Relaxed crystal structures

Ba3WN3 (P63/m), relaxed in r2SCAN:
{"group": "P6_3/m", "cell": {"a": 8.412, "c": 5.613}, "sites": [["Ba", "6h", 0.3564, 0.0924, 0.25], ["W", "2c", "1/3", "2/3", 0.25], ["N", "6h", 0.1251, 0.6887, 0.25]]}

Ba3WN3 (P63/m), no spin, relaxed in r2SCAN:
{"group": "P6_3/m", "cell": {"a": 8.412, "c": 5.612}, "sites": [["Ba", "6h", 0.3566, 0.0925, 0.25], ["W", "2c", "1/3", "2/3", 0.25], ["N", "6h", 0.1249, 0.6883, 0.25]]}
